Relaxed structures from a DFT study of interstitial Cu at the 30° Shockley partial in Ge (Fd-3m)

They can include metastable forms and reference structures, such as a clean host or a free molecule. Learned potentials proposed many of the starting structures, and made any amorphous part.

The defect in the perfect supercell (CuGe576, charge -1), relaxed in r2SCAN:
577
Lattice="20.8635 -19.6703 0 20.8635 19.6703 0 0 0 16.0607" pbc="T T T"
Ge 20.861 -19.668 0
Ge 20.862 -17.209 -0.001
Ge 23.179 -16.391 0
Ge 16.228 -13.926 0
Ge 23.18 -13.932 0
Ge 18.546 -13.108 -0.001
Ge 25.497 -13.114 0
Ge 18.546 -10.651 -0.001
Ge 25.489 -10.653 0.006
Ge 11.591 -10.65 -0.001
Ge 13.909 -9.832 -0.001
Ge 20.864 -9.834 -0.001
Ge 27.801 -9.833 0.004
Ge 13.909 -7.374 -0.001
Ge 20.866 -7.376 -0.001
Ge 27.82 -7.37 0.001
Ge 9.271 -6.554 -0.001
Ge 16.228 -6.556 -0.001
Ge 23.184 -6.556 -0.001
Ge 30.135 -6.546 0.003
Ge 9.272 -4.096 -0.001
Ge 16.229 -4.099 -0.001
Ge 23.187 -4.097 -0.001
Ge 30.161 -4.081 0.001
Ge 4.632 -3.278 -0.001
Ge 11.59 -3.278 -0.001
Ge 18.548 -3.281 -0.001
Ge 4.633 -0.821 -0.001
Ge 11.591 -0.821 -0.001
Ge 18.549 -0.824 -0.001
Ge 25.505 -0.818 -0.001
Ge 32.443 -0.779 0.018
Ge 6.951 -0.003 -0.001
Ge 13.91 -0.003 -0.001
Ge 20.866 -0.001 -0.001
Ge 6.95 2.454 -0.001
Ge 13.91 2.454 -0.002
Ge 20.865 2.458 -0.001
Ge 27.82 2.463 -0.001
Ge 34.773 2.471 0.002
Ge 9.269 3.272 -0.001
Ge 16.231 3.268 0.001
Ge 23.183 3.28 -0.001
Ge 30.135 3.291 0
Ge 37.091 3.288 -0.001
Ge 9.267 5.727 -0.002
Ge 16.231 5.724 0.003
Ge 23.182 5.738 -0.001
Ge 30.134 5.747 -0.001
Ge 11.588 6.541 0.006
Ge 18.546 6.555 0.001
Ge 25.499 6.56 -0.001
Ge 32.454 6.563 -0.001
Ge 11.589 8.997 0.004
Ge 18.547 9.014 0.003
Ge 25.499 9.019 -0.001
Ge 20.863 9.836 0.001
Ge 27.816 9.841 -0.001
Ge 20.86 12.296 -0.002
Ge 27.816 12.298 -0.001
Ge 16.231 13.124 -0.001
Ge 23.178 13.114 -0.001
Ge 23.177 15.573 -0.001
Ge 13.957 9.823 0.079
Ge 19.701 -16.39 2.007
Ge 19.703 -13.932 2.007
Ge 26.659 -13.933 2.007
Ge 15.067 -13.107 2.007
Ge 22.02 -13.113 2.008
Ge 15.068 -10.65 2.007
Ge 22.017 -10.655 2.01
Ge 28.974 -10.654 2.006
Ge 10.431 -9.83 2.006
Ge 17.386 -9.833 2.007
Ge 24.332 -9.834 2.011
Ge 10.431 -7.373 2.006
Ge 17.387 -7.376 2.006
Ge 24.339 -7.374 2.009
Ge 31.299 -7.379 2.003
Ge 12.75 -6.555 2.006
Ge 19.706 -6.558 2.006
Ge 26.657 -6.556 2.007
Ge 33.612 -6.545 2.007
Ge 5.793 -4.095 2.006
Ge 12.75 -4.097 2.006
Ge 19.709 -4.101 2.005
Ge 26.666 -4.095 2.006
Ge 33.599 -4.081 1.988
Ge 8.112 -3.277 2.007
Ge 15.069 -3.28 2.006
Ge 22.026 -3.279 2.006
Ge 28.984 -3.272 2.001
Ge 35.925 -3.279 1.999
Ge 1.157 -0.818 2.007
Ge 8.113 -0.82 2.007
Ge 15.07 -0.823 2.006
Ge 22.026 -0.82 2.006
Ge 28.979 -0.812 2.009
Ge 35.926 -0.818 2.003
Ge 3.475 0.001 2.007
Ge 10.431 -0.002 2.007
Ge 17.39 -0.007 2.007
Ge 24.344 0.001 2.006
Ge 31.289 0.034 2.017
Ge 38.245 0.002 2.005
Ge 17.39 2.45 2.008
Ge 3.476 2.459 2.007
Ge 10.432 2.455 2.007
Ge 24.343 2.459 2.006
Ge 31.288 2.484 2.016
Ge 38.247 2.461 2.006
Ge 5.794 3.279 2.007
Ge 12.753 3.27 2.009
Ge 19.706 3.276 2.007
Ge 26.66 3.282 2.006
Ge 33.612 3.29 2.008
Ge 12.755 5.726 2.011
Ge 19.706 5.735 2.007
Ge 26.659 5.74 2.006
Ge 33.612 5.746 2.008
Ge 15.083 6.519 2.027
Ge 8.113 6.557 2.006
Ge 22.023 6.558 2.007
Ge 28.975 6.565 2.007
Ge 22.025 9.017 2.007
Ge 28.976 9.022 2.006
Ge 10.431 9.828 2.007
Ge 17.4 9.835 2.018
Ge 24.341 9.838 2.007
Ge 17.387 12.299 2.005
Ge 24.339 12.297 2.006
Ge 19.705 13.114 2.01
Ge 26.657 13.118 2.006
Ge 19.699 15.574 2.003
Ge 22.017 16.393 2.006
Ge 15.106 8.964 2.063
Ge 20.859 -19.67 4.014
Ge 20.862 -17.211 4.014
Ge 23.18 -16.391 4.014
Ge 16.225 -13.931 4.015
Ge 23.181 -13.932 4.015
Ge 18.543 -13.112 4.015
Ge 25.499 -13.112 4.014
Ge 18.542 -10.654 4.015
Ge 25.499 -10.653 4.015
Ge 11.589 -10.649 4.015
Ge 13.907 -9.831 4.014
Ge 20.859 -9.835 4.016
Ge 27.817 -9.833 4.014
Ge 13.909 -7.374 4.014
Ge 20.863 -7.377 4.015
Ge 27.821 -7.374 4.013
Ge 9.272 -6.553 4.014
Ge 16.227 -6.557 4.014
Ge 23.18 -6.556 4.016
Ge 30.141 -6.556 4.01
Ge 9.272 -4.096 4.014
Ge 16.229 -4.1 4.013
Ge 23.185 -4.097 4.014
Ge 30.139 -4.095 4.011
Ge 37.084 -4.095 4.01
Ge 4.634 -3.276 4.014
Ge 11.591 -3.278 4.015
Ge 18.549 -3.285 4.013
Ge 25.503 -3.277 4.013
Ge 32.457 -3.272 4.009
Ge 4.636 -0.817 4.015
Ge 11.592 -0.821 4.015
Ge 18.551 -0.829 4.012
Ge 25.502 -0.818 4.015
Ge 32.45 -0.811 4.014
Ge 39.405 -0.819 4.013
Ge 6.954 0.002 4.015
Ge 13.911 -0.006 4.015
Ge 20.866 -0.002 4.013
Ge 27.819 0.004 4.015
Ge 34.77 0.003 4.012
Ge 6.955 2.46 4.014
Ge 13.913 2.451 4.016
Ge 20.867 2.456 4.013
Ge 27.818 2.464 4.016
Ge 34.769 2.462 4.014
Ge 9.274 3.28 4.014
Ge 16.236 3.257 4.023
Ge 23.184 3.279 4.013
Ge 30.131 3.298 4.02
Ge 37.088 3.281 4.014
Ge 9.275 5.739 4.013
Ge 16.239 5.711 4.029
Ge 23.184 5.737 4.013
Ge 30.132 5.752 4.018
Ge 11.595 6.556 4.015
Ge 18.549 6.555 4.016
Ge 25.5 6.561 4.013
Ge 32.452 6.564 4.015
Ge 11.595 9.016 4.015
Ge 18.558 9.016 4.02
Ge 25.503 9.019 4.013
Ge 13.914 9.836 4.021
Ge 20.873 9.836 4.019
Ge 27.818 9.843 4.013
Ge 13.906 12.3 4.01
Ge 20.867 12.296 4.016
Ge 27.817 12.3 4.013
Ge 16.226 13.115 4.013
Ge 23.183 13.116 4.016
Ge 23.18 15.575 4.014
Ge 18.54 16.392 4.013
Ge 19.701 -16.391 6.022
Ge 19.703 -13.933 6.022
Ge 26.66 -13.931 6.022
Ge 15.066 -13.111 6.022
Ge 22.021 -13.113 6.022
Ge 15.065 -10.653 6.022
Ge 22.021 -10.655 6.021
Ge 28.979 -10.652 6.021
Ge 10.431 -9.829 6.022
Ge 17.382 -9.834 6.022
Ge 24.338 -9.834 6.021
Ge 10.431 -7.372 6.022
Ge 17.385 -7.376 6.022
Ge 24.342 -7.375 6.022
Ge 31.297 -7.373 6.022
Ge 12.749 -6.555 6.022
Ge 19.703 -6.558 6.022
Ge 26.662 -6.556 6.021
Ge 33.617 -6.556 6.021
Ge 5.795 -4.094 6.022
Ge 12.751 -4.098 6.022
Ge 19.707 -4.101 6.022
Ge 26.662 -4.096 6.022
Ge 33.608 -4.094 6.022
Ge 8.113 -3.276 6.022
Ge 15.07 -3.282 6.022
Ge 22.025 -3.279 6.022
Ge 28.981 -3.279 6.022
Ge 35.928 -3.278 6.022
Ge 1.157 -0.818 6.022
Ge 8.114 -0.818 6.022
Ge 15.072 -0.826 6.021
Ge 22.025 -0.82 6.022
Ge 28.978 -0.818 6.022
Ge 35.926 -0.818 6.022
Ge 3.475 0.002 6.022
Ge 10.433 0.001 6.022
Ge 17.394 -0.018 6.022
Ge 24.342 0.001 6.022
Ge 31.294 0.008 6.022
Ge 38.245 0 6.022
Ge 17.398 2.435 6.022
Ge 3.477 2.46 6.022
Ge 10.433 2.459 6.022
Ge 24.341 2.46 6.022
Ge 31.291 2.467 6.022
Ge 38.247 2.459 6.022
Ge 5.795 3.28 6.022
Ge 12.753 3.275 6.022
Ge 19.709 3.275 6.022
Ge 26.657 3.284 6.022
Ge 33.611 3.283 6.022
Ge 12.753 5.734 6.022
Ge 19.71 5.734 6.022
Ge 26.658 5.742 6.022
Ge 33.611 5.741 6.022
Ge 8.115 6.559 6.021
Ge 15.071 6.553 6.022
Ge 22.027 6.556 6.022
Ge 28.972 6.573 6.022
Ge 15.068 9.015 6.022
Ge 22.035 9.016 6.022
Ge 28.974 9.028 6.022
Ge 10.436 9.837 6.021
Ge 17.389 9.836 6.022
Ge 24.349 9.839 6.022
Ge 17.384 12.296 6.022
Ge 24.345 12.297 6.022
Ge 19.703 13.115 6.022
Ge 26.66 13.118 6.022
Ge 19.7 15.574 6.022
Ge 22.019 16.393 6.022
Ge 20.859 -19.67 8.03
Ge 20.861 -17.211 8.029
Ge 23.18 -16.391 8.029
Ge 16.225 -13.931 8.029
Ge 23.181 -13.933 8.029
Ge 18.543 -13.112 8.029
Ge 25.499 -13.112 8.029
Ge 18.542 -10.654 8.028
Ge 25.498 -10.653 8.028
Ge 11.589 -10.649 8.029
Ge 13.907 -9.831 8.029
Ge 20.859 -9.835 8.027
Ge 27.817 -9.833 8.029
Ge 13.909 -7.374 8.029
Ge 20.863 -7.377 8.028
Ge 27.82 -7.374 8.03
Ge 9.272 -6.553 8.03
Ge 16.227 -6.557 8.03
Ge 23.18 -6.556 8.028
Ge 30.141 -6.556 8.034
Ge 9.272 -4.096 8.029
Ge 16.229 -4.1 8.03
Ge 23.185 -4.097 8.029
Ge 30.139 -4.095 8.032
Ge 37.084 -4.095 8.034
Ge 4.634 -3.275 8.029
Ge 11.591 -3.278 8.029
Ge 18.549 -3.285 8.031
Ge 25.504 -3.277 8.03
Ge 32.457 -3.272 8.036
Ge 4.636 -0.817 8.029
Ge 11.592 -0.821 8.029
Ge 18.551 -0.829 8.031
Ge 25.502 -0.818 8.028
Ge 32.45 -0.811 8.029
Ge 39.404 -0.819 8.031
Ge 6.954 0.002 8.029
Ge 13.911 -0.006 8.028
Ge 20.866 -0.002 8.03
Ge 27.819 0.005 8.028
Ge 34.77 0.003 8.031
Ge 6.955 2.46 8.029
Ge 13.913 2.45 8.027
Ge 20.867 2.456 8.03
Ge 27.817 2.464 8.028
Ge 34.769 2.462 8.029
Ge 9.274 3.28 8.029
Ge 16.236 3.258 8.021
Ge 23.184 3.279 8.03
Ge 30.13 3.298 8.023
Ge 37.088 3.281 8.03
Ge 9.275 5.739 8.03
Ge 16.238 5.711 8.015
Ge 23.184 5.737 8.03
Ge 30.132 5.752 8.025
Ge 11.595 6.556 8.029
Ge 18.549 6.555 8.027
Ge 25.5 6.56 8.03
Ge 32.452 6.564 8.028
Ge 11.595 9.016 8.028
Ge 18.558 9.016 8.024
Ge 25.503 9.019 8.031
Ge 13.914 9.836 8.023
Ge 20.873 9.837 8.025
Ge 27.818 9.843 8.031
Ge 13.905 12.3 8.033
Ge 20.867 12.296 8.028
Ge 27.817 12.3 8.031
Ge 16.225 13.115 8.031
Ge 23.183 13.116 8.028
Ge 23.179 15.575 8.03
Ge 18.54 16.392 8.031
Ge 19.701 -16.39 10.037
Ge 19.703 -13.932 10.036
Ge 26.658 -13.933 10.036
Ge 15.067 -13.107 10.036
Ge 22.02 -13.113 10.036
Ge 15.068 -10.65 10.036
Ge 22.017 -10.655 10.034
Ge 28.973 -10.654 10.037
Ge 10.431 -9.831 10.037
Ge 17.386 -9.833 10.037
Ge 24.332 -9.834 10.032
Ge 10.431 -7.373 10.037
Ge 17.387 -7.376 10.037
Ge 24.339 -7.374 10.034
Ge 31.298 -7.38 10.041
Ge 12.75 -6.555 10.037
Ge 19.706 -6.558 10.037
Ge 26.656 -6.556 10.036
Ge 33.611 -6.545 10.037
Ge 5.793 -4.095 10.037
Ge 12.75 -4.097 10.037
Ge 19.709 -4.101 10.038
Ge 26.666 -4.095 10.037
Ge 8.112 -3.277 10.037
Ge 15.069 -3.28 10.037
Ge 22.026 -3.279 10.037
Ge 28.985 -3.272 10.042
Ge 35.925 -3.279 10.045
Ge 1.157 -0.818 10.037
Ge 8.113 -0.82 10.037
Ge 15.07 -0.823 10.037
Ge 22.026 -0.82 10.037
Ge 28.979 -0.812 10.034
Ge 35.926 -0.818 10.041
Ge 3.475 0.001 10.036
Ge 10.431 -0.002 10.036
Ge 17.39 -0.007 10.037
Ge 24.344 0.001 10.038
Ge 31.288 0.034 10.025
Ge 38.245 0.002 10.038
Ge 3.476 2.459 10.036
Ge 10.432 2.455 10.036
Ge 17.39 2.45 10.035
Ge 24.343 2.459 10.037
Ge 31.288 2.484 10.027
Ge 38.247 2.461 10.037
Ge 5.794 3.278 10.037
Ge 12.753 3.27 10.034
Ge 19.706 3.276 10.036
Ge 26.66 3.282 10.037
Ge 33.611 3.29 10.035
Ge 12.755 5.725 10.032
Ge 19.706 5.735 10.036
Ge 26.659 5.74 10.037
Ge 33.612 5.746 10.035
Ge 15.082 6.521 10.017
Ge 8.112 6.557 10.037
Ge 22.023 6.558 10.037
Ge 28.975 6.565 10.037
Ge 15.104 8.966 9.983
Ge 22.024 9.017 10.037
Ge 28.976 9.022 10.038
Ge 10.43 9.828 10.035
Ge 17.4 9.835 10.026
Ge 24.341 9.838 10.037
Ge 17.387 12.299 10.039
Ge 24.339 12.297 10.037
Ge 19.705 13.114 10.034
Ge 26.657 13.118 10.037
Ge 19.698 15.574 10.04
Ge 22.017 16.393 10.037
Ge 33.599 -4.081 10.057
Ge 20.861 -19.668 12.044
Ge 20.863 -17.209 12.044
Ge 23.179 -16.391 12.043
Ge 16.228 -13.925 12.043
Ge 23.18 -13.932 12.043
Ge 18.546 -13.108 12.044
Ge 25.497 -13.114 12.043
Ge 18.546 -10.651 12.044
Ge 25.49 -10.653 12.037
Ge 11.591 -10.65 12.045
Ge 13.909 -9.832 12.045
Ge 20.864 -9.834 12.044
Ge 27.802 -9.833 12.039
Ge 13.909 -7.374 12.045
Ge 20.866 -7.376 12.045
Ge 27.82 -7.37 12.042
Ge 9.271 -6.554 12.045
Ge 16.228 -6.556 12.045
Ge 23.184 -6.556 12.044
Ge 30.135 -6.546 12.04
Ge 9.272 -4.096 12.045
Ge 16.229 -4.099 12.045
Ge 23.187 -4.097 12.044
Ge 30.16 -4.081 12.043
Ge 4.631 -3.278 12.045
Ge 11.59 -3.278 12.044
Ge 18.548 -3.281 12.045
Ge 25.506 -3.277 12.045
Ge 4.632 -0.821 12.045
Ge 11.591 -0.821 12.044
Ge 18.549 -0.824 12.045
Ge 25.505 -0.818 12.044
Ge 32.442 -0.778 12.025
Ge 39.407 -0.814 12.046
Ge 6.951 -0.003 12.044
Ge 13.91 -0.003 12.044
Ge 20.866 -0.001 12.045
Ge 27.822 0.004 12.045
Ge 34.77 0.017 12.046
Ge 6.95 2.453 12.044
Ge 13.91 2.454 12.045
Ge 20.865 2.458 12.045
Ge 27.82 2.463 12.044
Ge 34.773 2.471 12.042
Ge 9.268 3.271 12.044
Ge 16.231 3.269 12.043
Ge 23.183 3.279 12.045
Ge 30.135 3.291 12.043
Ge 37.091 3.289 12.044
Ge 9.267 5.726 12.045
Ge 16.231 5.724 12.04
Ge 23.182 5.738 12.045
Ge 30.134 5.747 12.044
Ge 11.587 6.54 12.037
Ge 18.546 6.555 12.042
Ge 25.499 6.56 12.045
Ge 32.454 6.563 12.044
Ge 11.587 8.995 12.039
Ge 18.547 9.014 12.041
Ge 25.499 9.019 12.045
Ge 13.955 9.822 11.968
Ge 20.863 9.836 12.043
Ge 27.816 9.841 12.045
Ge 20.86 12.295 12.045
Ge 27.816 12.298 12.045
Ge 16.231 13.123 12.045
Ge 23.178 13.114 12.045
Ge 23.177 15.573 12.045
Ge 18.534 16.396 12.047
Ge 37.077 -4.082 12.066
Ge 32.467 -3.216 12.067
Ge 13.905 12.36 12.053
Ge 19.712 -16.377 14.052
Ge 26.64 -13.956 14.052
Ge 19.71 -13.922 14.052
Ge 15.068 -13.108 14.052
Ge 22.026 -13.107 14.052
Ge 15.068 -10.651 14.052
Ge 22.025 -10.65 14.052
Ge 28.907 -10.701 14.052
Ge 10.431 -9.83 14.052
Ge 17.386 -9.833 14.052
Ge 24.341 -9.832 14.052
Ge 31.202 -9.847 14.052
Ge 10.431 -7.373 14.052
Ge 17.388 -7.375 14.052
Ge 24.346 -7.373 14.052
Ge 31.306 -7.308 14.052
Ge 12.75 -6.555 14.052
Ge 19.706 -6.557 14.052
Ge 26.663 -6.553 14.052
Cu 33.611 -6.288 14.054
Ge 5.793 -4.096 14.052
Ge 12.75 -4.097 14.052
Ge 19.708 -4.099 14.052
Ge 26.669 -4.094 14.052
Ge 33.611 -4.042 14.052
Ge 8.111 -3.277 14.052
Ge 15.069 -3.279 14.052
Ge 22.026 -3.279 14.052
Ge 28.989 -3.278 14.052
Ge 35.904 -3.219 14.052
Ge 1.152 -0.824 14.052
Ge 8.112 -0.82 14.052
Ge 15.07 -0.822 14.052
Ge 22.026 -0.82 14.052
Ge 28.984 -0.817 14.052
Ge 35.952 -0.78 14.052
Ge 3.468 -0.007 14.052
Ge 10.431 -0.001 14.052
Ge 17.389 -0.005 14.052
Ge 24.344 0.001 14.052
Ge 31.298 0.018 14.052
Ge 38.261 0.032 14.052
Ge 3.467 2.449 14.052
Ge 10.432 2.456 14.052
Ge 17.389 2.452 14.052
Ge 24.343 2.46 14.052
Ge 31.292 2.472 14.052
Ge 38.26 2.482 14.052
Ge 5.782 3.262 14.052
Ge 12.75 3.277 14.052
Ge 19.705 3.278 14.052
Ge 26.66 3.282 14.052
Ge 33.613 3.286 14.052
Ge 12.751 5.732 14.052
Ge 19.703 5.737 14.052
Ge 26.659 5.741 14.052
Ge 33.613 5.743 14.052
Ge 8.088 6.523 14.052
Ge 15.077 6.54 14.052
Ge 22.022 6.558 14.052
Ge 28.975 6.565 14.052
Ge 15.073 8.995 14.053
Ge 22.021 9.017 14.052
Ge 28.976 9.022 14.052
Ge 17.388 9.826 14.052
Ge 24.339 9.838 14.052
Ge 12.751 11.164 14.052
Ge 17.38 12.288 14.052
Ge 24.339 12.296 14.052
Ge 19.695 13.112 14.052
Ge 26.656 13.117 14.052
Ge 19.695 15.572 14.052
Ge 22.014 16.388 14.052
Ge 37.077 -4.082 16.039
Ge 32.467 -3.217 16.038
Ge 25.505 -3.277 16.059
Ge 39.407 -0.814 16.058
Ge 27.823 0.004 16.059
Ge 34.771 0.017 16.058
Ge 13.905 12.36 16.05
Ge 18.534 16.396 16.058
